Relaxed structures: R-3m KDyS2(10-14) on P4mm BaTiO3(110)

2 cells of KDyS2(10-14) on 3 of BaTiO3(110), with [1-210] along [001]; the film is strained by +0.5% and −2.2% in the plane and +0.6% along its normal. The learned potential PET-MAD placed the film on the substrate, for up to three pairs of terminations. DFT then relaxed up to 6 Å on each side of the interface, with the rest of the substrate held and the rest of the film rigid, and the same atoms of each slab alone.

The interface (21 Ba, 14 Dy, 14 K, 63 O, 28 S and 21 Ti atoms), relaxed in r2SCAN+rVV10:
161
Lattice="4.0379 0 0 0 16.8694 0 0 0 53.76" pbc="T T F"
O 1.973 1.396 7.088
O 1.973 7.019 7.088
O 1.973 12.642 7.088
Ba 4.036 5.618 8.109
Ba 4.036 11.241 8.109
Ba 4.036 16.864 8.109
O 3.964 2.929 8.271
O 3.964 8.552 8.271
O 3.964 14.175 8.271
Ti 2.059 2.592 8.352
Ti 2.059 8.215 8.352
Ti 2.059 13.838 8.352
O 1.956 4.353 9.594
O 1.956 9.976 9.594
O 1.956 15.599 9.594
O 1.985 1.456 9.758
O 1.985 7.079 9.758
O 1.985 12.703 9.758
Ba 0.016 2.79 11.108
Ti 2.103 5.542 11.064
O 3.947 5.612 11.062
Ba 0.016 8.413 11.108
Ti 2.103 11.165 11.064
O 3.947 11.236 11.062
Ba 0.016 14.036 11.108
Ti 2.103 16.788 11.064
O 3.947 16.859 11.062
O 1.974 1.406 12.49
O 1.974 4.217 12.49
O 1.974 7.029 12.49
O 1.974 9.841 12.49
O 1.974 12.652 12.49
O 1.974 15.464 12.49
Ba 0.013 0 13.896
Ti 2.087 2.812 13.896
O 3.953 2.812 13.896
Ba 0.013 5.623 13.896
Ti 2.087 8.435 13.896
O 3.953 8.435 13.896
Ba 0.013 11.246 13.896
Ti 2.087 14.058 13.896
O 3.953 14.058 13.896
O 1.974 1.406 15.302
O 1.974 4.217 15.302
O 1.974 7.029 15.302
O 1.974 9.841 15.302
O 1.974 12.652 15.302
O 1.974 15.464 15.302
Ti 2.087 0 16.707
O 3.953 0 16.707
Ba 0.013 2.812 16.707
Ti 2.087 5.623 16.707
O 3.953 5.623 16.707
Ba 0.013 8.435 16.707
Ti 2.087 11.246 16.707
O 3.953 11.246 16.707
Ba 0.013 14.058 16.707
O 1.974 1.406 18.113
O 1.974 4.217 18.113
O 1.974 7.029 18.113
O 1.974 9.841 18.113
O 1.974 12.652 18.113
O 1.974 15.464 18.113
Ba 0.013 0 19.519
Ti 2.087 2.812 19.519
O 3.953 2.812 19.519
Ba 0.013 5.623 19.519
Ti 2.087 8.435 19.519
O 3.953 8.435 19.519
Ba 0.013 11.246 19.519
Ti 2.087 14.058 19.519
O 3.953 14.058 19.519
O 1.973 4.222 20.904
O 1.972 7.044 20.892
O 1.976 9.844 20.942
O 1.968 12.688 20.902
O 1.969 1.43 20.971
O 1.968 15.481 20.986
Ba 0.017 2.818 22.297
Ti 2.135 5.635 22.283
O 3.94 5.631 22.267
Ba 0.02 8.438 22.313
Ti 2.105 11.189 22.337
O 3.944 11.27 22.319
Ba 0.008 14.066 22.317
O 3.926 0.013 22.396
Ti 2.078 16.858 22.404
O 1.978 7.039 23.624
O 1.96 4.282 23.688
O 1.982 12.708 23.69
O 1.959 9.994 23.787
O 1.936 1.341 23.884
O 1.936 15.569 23.9
O 3.935 2.807 24.977
Ti 2.096 3.01 24.975
Ti 2.074 8.255 24.98
O 3.963 8.522 24.985
Ti 2.081 13.873 25.059
O 3.93 14.168 25.132
Ba 4.009 0.069 25.204
Ba 4.031 11.213 25.323
Ba 4.03 5.64 25.791
O 1.97 7.237 26.376
O 1.951 12.687 26.429
O 1.946 3.944 26.509
S 3.966 1.603 28.227
S 3.971 10.363 28.316
Dy 1.955 12.197 28.64
Dy 1.949 3.464 28.653
K 1.953 7.897 28.813
S 3.97 5.349 28.929
S 3.971 14.036 28.939
K 1.951 16.281 28.971
S 1.952 12 31.431
S 1.951 3.491 31.455
K 3.971 9.63 31.604
K 3.97 1.165 31.676
Dy 3.97 5.348 31.665
Dy 3.971 13.824 31.679
S 1.952 7.217 31.87
S 1.952 15.687 31.916
S 3.971 5.339 34.423
S 3.971 13.774 34.423
K 1.952 2.983 34.623
Dy 1.951 7.2 34.623
K 1.952 11.418 34.623
Dy 1.951 15.635 34.623
S 3.969 0.629 34.825
S 3.969 9.063 34.825
S 1.952 7.169 37.376
S 1.952 15.604 37.376
Dy 3.97 0.595 37.575
K 3.97 4.813 37.575
Dy 3.97 9.03 37.575
K 3.97 13.248 37.575
S 1.95 2.458 37.777
S 1.95 10.893 37.777
S 3.971 0.564 40.329
S 3.971 8.998 40.329
Dy 1.951 2.425 40.528
K 1.952 6.643 40.528
Dy 1.951 10.86 40.528
K 1.952 15.077 40.528
S 3.969 4.288 40.73
S 3.969 12.723 40.73
S 1.952 2.404 43.303
S 1.952 10.839 43.303
K 3.972 0.075 43.498
Dy 3.97 4.232 43.499
K 3.972 8.51 43.498
Dy 3.97 12.667 43.499
S 1.95 6.127 43.585
S 1.95 14.561 43.585
S 3.972 4.331 46.249
Dy 1.95 6.231 46.228
S 3.972 12.766 46.249
Dy 1.95 14.666 46.228
K 1.956 1.925 46.63
S 3.971 7.947 46.622
K 1.956 10.359 46.63
S 3.971 16.382 46.622

The strained slab of R-3m KDyS2(10-14) alone (14 Dy, 14 K and 28 S atoms), relaxed in r2SCAN+rVV10:
56
Lattice="4.0379 0 0 0 16.8694 0 0 0 32" pbc="T T F"
K 1.956 7.717 6.949
S 3.973 1.706 6.964
S 3.973 10.141 6.963
K 1.956 16.152 6.952
S 3.973 5.313 7.341
S 3.974 13.747 7.342
Dy 1.954 3.423 7.37
Dy 1.953 11.858 7.37
S 1.954 3.516 9.992
S 1.954 11.95 9.992
K 3.973 1.127 10.091
Dy 3.972 5.407 10.089
K 3.974 9.561 10.089
Dy 3.973 13.841 10.089
S 1.953 7.227 10.279
S 1.954 15.662 10.279
S 3.973 5.344 12.85
S 3.973 13.778 12.85
K 1.953 2.988 13.049
Dy 1.953 7.205 13.049
K 1.953 11.422 13.049
Dy 1.953 15.639 13.049
S 3.971 0.633 13.251
S 3.971 9.068 13.251
S 1.954 7.173 15.803
S 1.954 15.608 15.803
Dy 3.972 0.6 16.002
K 3.972 4.817 16.002
Dy 3.972 9.034 16.002
K 3.972 13.252 16.002
S 1.952 2.463 16.204
S 1.952 10.897 16.204
S 3.973 0.568 18.755
S 3.973 9.003 18.755
Dy 1.953 2.429 18.954
K 1.953 6.647 18.955
Dy 1.953 10.864 18.954
K 1.953 15.082 18.955
S 3.971 4.292 19.157
S 3.971 12.727 19.157
S 1.954 2.409 21.73
S 1.954 10.843 21.73
K 3.974 0.08 21.924
Dy 3.971 4.236 21.925
K 3.974 8.514 21.924
Dy 3.971 12.671 21.925
S 1.952 6.131 22.012
S 1.952 14.566 22.012
S 3.974 4.335 24.676
Dy 1.952 6.236 24.655
S 3.974 12.77 24.676
Dy 1.952 14.67 24.655
S 3.973 7.952 25.049
S 3.973 16.386 25.049
K 1.958 1.929 25.057
K 1.958 10.364 25.057
